Relaxed crystal structures

CrNiSi2 (P-3m1), relaxed in r2SCAN:
{"group": "P-3m1", "cell": {"a": 2.763, "c": 7.167}, "sites": [["Cr", "1a", 0, 0, 0], ["Ni", "1b", 0, 0, 0.5], ["Si", "2d", "1/3", "2/3", 0.2542]]}

CrNiSi2 (P21/m), relaxed in r2SCAN:
{"group": "P2_1/m", "cell": {"a": 5.41, "b": 3.015, "c": 6.19, "beta": 90.09}, "sites": [["Cr", "2e", 0.0012, 0.25, 0.1832], ["Ni", "2e", 0.5064, 0.25, 0.3001], ["Si", "2e", 0.1796, 0.25, 0.5531], ["Si", "2e", 0.6724, 0.25, 0.9337]]}

CrNiSi2 (C2/m), relaxed in r2SCAN:
{"group": "C2/m", "cell": {"a": 11.341, "b": 3.807, "c": 4.828, "beta": 105.27}, "sites": [["Ni", "2a", 0, 0, 0], ["Ni", "2c", 0, 0, 0.5], ["Cr", "4i", 0.2112, 0, 0.3734], ["Si", "4i", 0.4379, 0, 0.7002], ["Si", "4i", 0.1896, 0, 0.8629]]}

CrNiSi2 (Pbam), relaxed in r2SCAN:
{"group": "Pbam", "cell": {"a": 8.389, "b": 9.242, "c": 7.518}, "sites": [["Ni", "4f", 0, 0.5, 0.244], ["Ni", "8i", 0.0876, 0.2461, 0.2528], ["Cr", "8i", 0.3321, 0.4549, 0.2369], ["Cr", "4g", 0.3308, 0.1799, 0], ["Si", "8i", 0.3319, 0.1803, 0.3417], ["Si", "4g", 0.1261, 0.3961, 0], ["Si", "4h", 0.1381, 0.4145, 0.5], ["Si", "4g", 0.0384, 0.1225, 0], ["Si", "4h", 0.0117, 0.127, 0.5]]}

CrNiSi2 (R3), relaxed in r2SCAN:
{"group": "R3", "cell": {"a": 6.44, "c": 15.567}, "sites": [["Cr", "3a", 0, 0, 0.0685], ["Ni", "3a", 0, 0, 0.5766], ["Cr", "9b", 0.2572, 0.0198, 0.3133], ["Ni", "9b", 0.2735, 0.0254, 0.8126], ["Si", "3a", 0, 0, 0.4296], ["Si", "3a", 0, 0, 0.9203], ["Si", "9b", 0.7289, 0.9637, 0.1932], ["Si", "9b", 0.7296, 0.9603, 0.6978]]}

CrNiSi2 (Pnma), relaxed in r2SCAN:
{"group": "Pnma", "cell": {"a": 4.8, "b": 3.794, "c": 10.986}, "sites": [["Ni", "4c", 0.1457, 0.25, 0.243], ["Cr", "4c", 0.4011, 0.25, 0.0386], ["Si", "4c", 0.8973, 0.25, 0.0616], ["Si", "4c", 0.4112, 0.75, 0.1866]]}

CrNiSi2 (P21), relaxed in r2SCAN:
{"group": "P2_1", "cell": {"a": 6.433, "b": 4.568, "c": 6.381, "beta": 89.8}, "sites": [["Cr", "2a", 0.8721, 0.137, 0.7639], ["Cr", "2a", 0.7657, 0.3616, 0.37], ["Ni", "2a", 0.3816, 0.1427, 0.2686], ["Ni", "2a", 0.2676, 0.3546, 0.882], ["Si", "2a", 0.8766, 0.8512, 0.4628], ["Si", "2a", 0.3764, 0.8434, 0.9741], ["Si", "2a", 0.4722, 0.6606, 0.3724], ["Si", "2a", 0.9645, 0.6444, 0.8675]]}

CrNiSi2 (P4/mmm), relaxed in r2SCAN:
{"group": "P4/mmm", "cell": {"a": 3.693, "c": 3.35}, "sites": [["Cr", "1a", 0, 0, 0], ["Ni", "1c", 0.5, 0.5, 0], ["Si", "2e", 0, 0.5, 0.5]]}

CrNiSi2 (P21), relaxed in r2SCAN:
{"group": "P2_1", "cell": {"a": 9, "b": 4.52, "c": 4.538, "beta": 89.55}, "sites": [["Cr", "2a", 0.93, 0.863, 0.395], ["Cr", "2a", 0.3199, 0.1578, 0.8765], ["Ni", "2a", 0.4341, 0.8712, 0.391], ["Ni", "2a", 0.8241, 0.1434, 0.8919], ["Si", "2a", 0.1769, 0.846, 0.5923], ["Si", "2a", 0.6694, 0.8487, 0.6106], ["Si", "2a", 0.0799, 0.1592, 0.0953], ["Si", "2a", 0.5797, 0.1691, 0.0938]]}

CrNiSi2 (Pnnm), relaxed in r2SCAN:
{"group": "Pnnm", "cell": {"a": 8.33, "b": 9.367, "c": 7.524}, "sites": [["Ni", "4f", 0, 0.5, 0.2494], ["Ni", "8h", 0.0862, 0.2477, 0.25], ["Cr", "8h", 0.3338, 0.4559, 0.2537], ["Cr", "4g", 0.3305, 0.1836, 0], ["Si", "8h", 0.3321, 0.1811, 0.3461], ["Si", "4g", 0.1389, 0.4056, 0], ["Si", "4g", 0.6286, 0.0954, 0], ["Si", "4g", 0.032, 0.122, 0], ["Si", "4g", 0.5407, 0.3811, 0]]}

CrNiSi2 (R3), relaxed in r2SCAN:
{"group": "R3", "cell": {"a": 6.408, "c": 31.393}, "sites": [["Ni", "3a", 0, 0, 0.0355], ["Ni", "3a", 0, 0, 0.2885], ["Cr", "3a", 0, 0, 0.5397], ["Cr", "3a", 0, 0, 0.7893], ["Cr", "9b", 0.7422, 0.9884, 0.1585], ["Cr", "9b", 0.739, 0.9724, 0.4064], ["Ni", "9b", 0.7296, 0.9705, 0.6557], ["Ni", "9b", 0.7306, 0.9714, 0.9091], ["Si", "9b", 0.2565, 0.0319, 0.0991], ["Si", "9b", 0.2691, 0.0349, 0.3476], ["Si", "9b", 0.2711, 0.0378, 0.5989], ["Si", "9b", 0.2779, 0.0417, 0.8514], ["Si", "3a", 0, 0, 0.2155], ["Si", "3a", 0, 0, 0.4647], ["Si", "3a", 0, 0, 0.7117], ["Si", "3a", 0, 0, 0.9627]]}

NiSi (P213), no spin, relaxed in r2SCAN:
{"group": "P2_13", "cell": {"a": 4.464}, "sites": [["Ni", "4a", 0.1487, 0.1487, 0.1487], ["Si", "4a", 0.8469, 0.8469, 0.8469]]}

CrNiSi2 (R3), no spin, relaxed in r2SCAN:
{"group": "R3", "cell": {"a": 6.407, "c": 30.899}, "sites": [["Ni", "3a", 0, 0, 0.0355], ["Ni", "3a", 0, 0, 0.2893], ["Cr", "3a", 0, 0, 0.54], ["Cr", "3a", 0, 0, 0.7905], ["Cr", "9b", 0.7407, 0.9882, 0.1581], ["Cr", "9b", 0.7372, 0.9794, 0.4087], ["Ni", "9b", 0.7294, 0.9705, 0.6571], ["Ni", "9b", 0.7297, 0.9717, 0.9093], ["Si", "9b", 0.271, 0.0338, 0.0991], ["Si", "9b", 0.2663, 0.0315, 0.3501], ["Si", "9b", 0.2707, 0.0378, 0.5996], ["Si", "9b", 0.278, 0.0404, 0.8503], ["Si", "3a", 0, 0, 0.2148], ["Si", "3a", 0, 0, 0.465], ["Si", "3a", 0, 0, 0.7147], ["Si", "3a", 0, 0, 0.9628]]}
